Relaxed surfaces of Nb2V10Au3Hg (Pmmm)

Miller indices refer to the conventional cell with roughly a = 9.8 Å, b = 4.9 Å, c = 4.9 Å. A slab's termination, or an adsorbate's site, needn't be the most stable one. Unless it was free, the lattice is the bulk crystal's, which may come from another functional.

A (100) slab (6 Au, 2 Hg, 4 Nb and 20 V atoms, net moment 1 μB), relaxed in PBEsol with the first 16 atoms held:
32
Lattice="4.8891 0 0 0 4.9266 0 0 0 33.0784" pbc="T T F"
Au 2.445 0 12.271
Nb 0 1.24 12.271
Nb 0 3.686 12.271
V 2.445 2.463 13.545
V 1.211 0 14.728
V 3.678 0 14.728
Au 0 2.463 14.787
V 2.445 2.463 15.926
Hg 2.445 0 17.152
V 0 1.247 17.152
V 0 3.679 17.152
V 2.445 2.463 18.377
Au 0 2.463 19.516
V 1.211 0 19.576
V 3.678 0 19.576
V 2.445 2.463 20.759
Hg 2.445 0 7.144
V 0 1.133 7.595
V 0 3.794 7.595
V 2.445 2.463 8.639
V 1.213 0 9.751
V 3.676 0 9.751
Au 0 2.463 9.821
V 2.445 2.463 11.013
Au 2.445 0 21.969
Nb 0 1.241 22.086
Nb 0 3.686 22.086
V 2.445 2.463 23.301
V 1.357 0 24.44
V 3.532 0 24.44
Au 0 2.463 24.702
V 2.445 2.463 25.467

A (411) slab (18 Au, 6 Hg, 12 Nb and 60 V atoms, net moment 3.4 μB), relaxed in PBEsol:
96
Lattice="6.9408 0 0 -0.1061 16.97 0 0 0 25.7955" pbc="T T F"
Nb 4.233 8.157 7.537
V 6.035 3.158 7.721
Hg 1.697 15.292 7.671
V 4.458 15.885 7.696
Au 1.828 2.529 7.834
Au 1.73 7.096 7.801
V 6.236 11.818 7.797
Au 1.861 11.095 7.938
V 3.52 4.846 7.965
V 0.079 0.422 8.126
V -0.055 9.11 8.118
V 3.49 13.179 8.114
Nb 5.94 6.439 8.268
V 4.567 2.063 8.356
V 5.924 14.793 8.408
V 4.43 10.59 8.636
Nb 0.858 4.927 9.175
V 2.665 0.47 9.345
V 2.645 9.099 9.432
V 0.911 13.285 9.359
V 3.483 6.386 9.831
V 0.004 2.028 9.882
V -0.022 10.573 9.899
V 3.403 14.756 9.9
Au 5.232 4.289 9.974
Au 5.157 16.857 9.992
Au 5.203 8.476 10.104
Hg 5.238 12.729 10.098
Nb 2.599 3.479 10.278
V 0.815 7.699 10.33
V 0.862 16.151 10.254
V 2.624 11.927 10.405
Nb 4.386 2.099 11.379
V 6.098 6.329 11.398
V 4.34 10.559 11.506
V 6.047 14.814 11.504
Au 1.802 1.293 11.808
Au 1.728 5.601 11.814
Au 1.71 13.983 11.832
V 0.072 3.455 11.909
V 3.44 7.643 11.89
Hg 1.736 9.784 11.889
V 3.409 16.117 11.898
V 0.021 11.899 12.019
V 4.324 4.942 12.427
Nb 6.119 0.699 12.46
V 6.088 9.188 12.477
V 4.319 13.395 12.521
V 2.622 3.452 13.274
V 0.853 7.658 13.318
Nb 0.822 16.148 13.336
V 2.617 11.904 13.368
V -0.021 4.948 13.776
V 3.532 0.73 13.897
Hg 5.205 7.062 13.906
V 3.5 9.203 13.906
V -0.072 13.392 13.887
Au 5.231 2.864 13.964
Au 5.213 11.245 13.981
Au 5.139 15.554 13.988
V 0.893 2.032 14.291
V 2.601 6.288 14.29
V 0.842 10.518 14.398
Nb 2.555 14.748 14.416
V 4.317 4.92 15.391
V 6.079 0.696 15.542
V 6.126 9.148 15.465
Nb 4.342 13.367 15.518
Hg 1.703 4.117 15.697
Au 1.738 8.371 15.692
Au 1.709 12.557 15.822
Au 1.678 16.959 15.804
V 3.538 2.09 15.896
V 0.022 6.274 15.896
V -0.004 14.819 15.913
V 3.458 10.461 15.965
V 6.03 3.561 16.436
V 4.296 7.748 16.363
V 4.275 16.377 16.451
Nb 6.082 11.919 16.62
V 2.511 6.256 17.159
V 1.017 2.054 17.387
V 2.374 14.784 17.439
Nb 1 10.407 17.528
V 3.451 3.668 17.682
V 0.055 7.736 17.677
V -0.079 16.425 17.67
V 3.421 12 17.83
Au 5.079 5.751 17.857
V 0.704 5.029 17.999
Au 5.211 9.751 17.995
Au 5.112 14.318 17.962
V 2.483 0.962 18.1
Hg 5.243 1.555 18.125
V 0.906 13.689 18.074
Nb 2.708 8.69 18.258

A (301) slab (12 Au, 4 Hg, 8 Nb and 40 V atoms, net moment 5.2 μB), relaxed in PBEsol with the first 24 atoms held:
64
Lattice="4.8891 0 0 0 17.7126 0 0 0 25.3461" pbc="T T F"
Au 0 0.668 10.847
Nb 0 5.146 10.789
V 1.211 9.576 10.77
V 3.678 9.576 10.77
V 0 13.982 10.775
V 2.445 12.292 11.128
Hg 2.445 15.023 11.463
V 2.445 0.041 11.798
Nb 0 7.187 12.137
Au 0 11.664 12.078
V 1.211 2.757 12.155
V 3.678 2.757 12.155
V 0 16.063 12.15
V 2.445 5.464 12.526
Au 2.445 8.222 12.82
V 2.445 10.979 13.115
V 0 0.38 13.491
Nb 0 9.256 13.504
V 1.211 13.687 13.485
V 3.678 13.687 13.485
Au 0 4.779 13.563
V 2.445 16.403 13.843
Hg 2.445 1.421 14.178
V 2.445 4.152 14.513
Au 2.445 17.523 7.429
V 2.445 2.684 7.873
Nb 0 0.761 8.048
Au 0 14.494 8.147
V 1.52 5.489 8.17
V 3.369 5.489 8.17
Hg 2.445 11.105 8.52
V 0 9.963 8.618
V 2.445 8.316 8.768
Nb 0 2.999 9.199
Au 0 7.451 9.238
V 2.445 13.729 9.161
V 0 12.027 9.496
V 1.205 16.418 9.549
V 3.685 16.418 9.549
V 2.445 1.332 9.822
Au 2.445 4.034 10.202
V 2.445 6.852 10.477
V 0 2.496 14.832
Au 0 15.67 14.754
V 1.224 6.85 14.942
V 3.665 6.85 14.942
Nb 0 11.41 14.872
V 2.445 9.62 15.163
Au 2.445 12.467 15.45
V 2.445 15.18 15.921
V 0 4.41 16.148
V 1.229 17.648 16.084
V 3.66 17.648 16.084
Au 0 9.036 16.391
V 2.445 2.743 16.47
Nb 0 13.489 16.533
V 2.445 8.156 16.884
V 0 6.516 17.045
Hg 2.445 5.345 17.15
Au 0 1.887 17.402
V 1.513 10.987 17.471
V 3.376 10.987 17.471
Nb 0 15.855 17.511
V 2.445 13.691 17.783

A (110) slab (9 Au, 3 Hg, 6 Nb and 30 V atoms, net moment 2.5 μB), relaxed in PBEsol with the first 16 atoms held:
48
Lattice="4.9266 0 0 0 10.9178 0 0 0 27.3163" pbc="T T F"
V 2.463 10.902 11.761
Hg 0 1.08 12.31
V 0 3.8 12.293
Nb 1.24 6.539 12.31
Nb 3.686 6.539 12.31
V 0 9.278 12.328
V 2.463 2.176 12.859
Au 2.463 8.789 13.437
V 2.463 4.305 13.926
V 0 2.695 14.499
Au 0 5.444 14.496
V 0 8.194 14.493
V 1.247 10.903 14.496
V 3.679 10.903 14.496
V 2.463 6.583 15.066
Au 2.463 2.1 15.555
Hg 0 3.421 7.599
V 2.463 2.287 7.91
Nb 1.199 8.625 7.966
Nb 3.728 8.625 7.966
V 0 6.074 8.109
V 0 0.688 8.258
V 2.463 4.409 8.55
Au 2.463 10.842 8.999
V 2.463 6.519 9.447
V 1.221 2.189 10.032
V 3.705 2.189 10.032
V 0 4.877 10.073
V 0 10.359 10.131
Au 0 7.663 10.203
V 2.463 8.772 10.727
Au 2.463 4.285 11.193
V 2.463 8.697 16.147
V 0 1.614 16.635
Hg 0 9.837 16.576
Nb 1.24 4.341 16.733
Nb 3.687 4.341 16.733
V 0 7.105 16.717
V 2.463 10.904 17.208
Au 2.463 6.628 17.956
V 2.463 2.075 18.287
V 0 6.048 18.726
V 1.1 8.742 18.725
V 3.827 8.742 18.725
V 0 0.474 18.761
Au 0 3.156 18.991
V 2.463 4.185 19.171
Au 2.463 10.788 19.867

A (211) slab (12 Au, 4 Hg, 8 Nb and 40 V atoms), relaxed in PBEsol:
64
Lattice="6.9408 0 0 -0.053 11.9777 0 0 0 26.005" pbc="T T F"
Au 1.852 0.951 7.589
Nb 4.181 9.787 8.09
V 1.005 3.576 8.325
V 1.162 6.291 8.309
V 4.51 0.475 8.375
Hg 5.315 3.011 8.405
V 3.366 4.853 8.36
V 6.866 11.011 8.352
Au 1.657 8.969 8.57
Nb 5.94 8.48 9.277
V 3.436 6.902 9.443
V 6.898 0.927 9.487
V 2.704 2.55 9.487
V 6.21 5.401 9.474
V 2.649 11.373 9.557
Au 1.774 4.868 10.423
Au 5.193 10.953 10.393
V 4.429 1.517 10.765
V 6.903 2.955 10.783
V 4.433 4.394 10.752
Nb 0.865 7.503 10.761
V 3.417 8.983 10.812
V 0.844 10.425 10.869
Au 5.218 6.945 11.533
Hg 1.782 0.992 11.577
V 6.127 0.463 12.342
V 0.002 4.932 12.345
V 6.094 9.398 12.302
V 3.417 10.916 12.315
V 2.713 3.406 12.388
Nb 2.62 6.527 12.354
Au 5.286 2.877 12.948
Au 1.708 9.014 13.057
V 4.281 8.484 13.617
V 3.577 0.974 13.69
V 0.9 2.492 13.703
Nb 4.374 5.364 13.651
V 0.051 6.958 13.66
V 0.867 11.428 13.663
Hg 5.212 10.899 14.428
Au 1.776 4.945 14.472
V 6.15 1.466 15.136
V 3.577 2.908 15.193
Nb 6.129 4.388 15.244
V 0.091 8.935 15.222
V 2.565 10.374 15.24
V 2.56 7.496 15.253
Au 1.801 0.937 15.612
Au 5.22 7.022 15.582
V 4.344 0.517 16.448
V 0.784 6.489 16.531
V 4.29 9.34 16.518
V 0.096 10.963 16.518
V 3.558 4.989 16.562
Nb 1.054 3.411 16.728
Au 5.337 2.921 17.435
V 3.628 7.037 17.646
Hg 1.679 8.879 17.6
V 2.483 11.415 17.63
V 0.128 0.88 17.653
V 5.832 5.599 17.696
V 5.988 8.314 17.68
Nb 2.812 2.103 17.915
Au 5.142 10.94 18.416

A (111) slab (12 Au, 4 Hg, 8 Nb and 40 V atoms, net moment 0.8 μB), relaxed in PBEsol with the first 24 atoms held:
64
Lattice="6.9408 0 0 3.4439 10.3604 0 0 0 27.458" pbc="T T F"
V 3.523 3.429 11.481
V 0.938 1.98 11.898
Nb 6.114 7.166 11.882
Au 5.245 9.826 11.913
V 3.523 5.673 12.279
Hg 5.272 1.693 12.705
V 6.141 4.27 12.692
V 7.847 9.476 12.718
V 3.523 8.074 13.132
V 2.665 1.406 13.512
Au 1.801 3.921 13.497
Nb 7.874 6.581 13.528
V 3.523 10.318 13.93
V 4.403 3.684 14.342
Au 5.272 6.292 14.34
V 6.141 8.9 14.338
V 7.02 2.267 14.751
V 4.435 0.818 15.168
Nb 2.67 6.003 15.152
Au 8.742 8.663 15.183
V 7.02 4.511 15.548
Hg 1.828 0.531 15.975
V 2.697 3.108 15.962
V 4.403 8.314 15.988
Au 5.258 8.527 7.804
V 6.675 2.374 7.883
V 4.692 5.836 7.95
V 2.737 0.553 8.239
V 6.984 4.712 8.402
Nb 9.327 8.263 8.525
V 4.505 3.308 8.635
Au 5.24 0.528 8.663
V 6.961 6.782 9.111
Hg 1.913 2.928 9.248
V 2.73 5.506 9.441
V 0.929 0.302 9.483
V 6.979 9.178 9.913
V 6.187 2.588 10.205
Nb 4.316 7.723 10.166
Au 5.254 5.069 10.383
V 3.489 1.139 10.648
V 7.887 4.823 11.035
V 9.613 10.02 11.049
Au 8.72 7.451 11.09
V 6.97 6.887 16.462
Au 5.297 2.82 16.706
V 6.168 0.255 16.923
Nb 4.44 5.427 16.906
V 7.064 9.211 17.268
Au 1.741 5.069 17.481
V 0.896 2.569 17.57
V 2.668 7.719 17.575
V 3.686 1.074 17.974
V 4.476 9.987 18.348
Au 5.262 7.5 18.58
V 3.519 3.423 18.704
Nb 6.198 4.771 18.668
V 6.125 1.902 19.006
V 7.856 6.992 19.039
V 3.33 5.916 19.372
Hg 8.957 9.571 19.483
V 6.288 9.619 19.637
Au 1.868 1.67 19.871
Nb 8.272 4.38 20.095
